Relaxed crystal structures

PbFe2(AsO4)2(OH)2 (C2/m), relaxed in r2SCAN+U:
{"group": "C2/m", "cell": {"a": 9.109, "b": 6.23, "c": 7.624, "beta": 114.01}, "sites": [["Pb", "2a", 0, 0, 0], ["Fe", "4f", 0.25, 0.25, 0.5], ["H", "4i", 0.2156, 0, 0.7383], ["As", "4i", 0.4195, 0, 0.2156], ["O", "4i", 0.1776, 0, 0.5983], ["O", "4i", 0.2831, 0, 0.991], ["O", "4i", 0.3121, 0, 0.3592], ["O", "8j", 0.0354, 0.2761, 0.269]]}

Na3Fe(CO3)(PO4) (P21/m), relaxed in r2SCAN+U:
{"group": "P2_1/m", "cell": {"a": 5.137, "b": 6.559, "c": 8.983, "beta": 89.43}, "sites": [["Na", "2e", 0.2337, 0.25, 0.4179], ["Na", "4f", 0.2499, 0.5007, 0.7626], ["Fe", "2e", 0.7803, 0.25, 0.853], ["C", "2e", 0.7266, 0.25, 0.5585], ["P", "2e", 0.3001, 0.25, 0.0874], ["O", "2e", 0.1659, 0.25, 0.9361], ["O", "2e", 0.5172, 0.25, 0.6388], ["O", "2e", 0.5987, 0.25, 0.0644], ["O", "2e", 0.7144, 0.25, 0.4159], ["O", "2e", 0.9499, 0.25, 0.6234], ["O", "4f", 0.222, 0.0621, 0.1825]]}
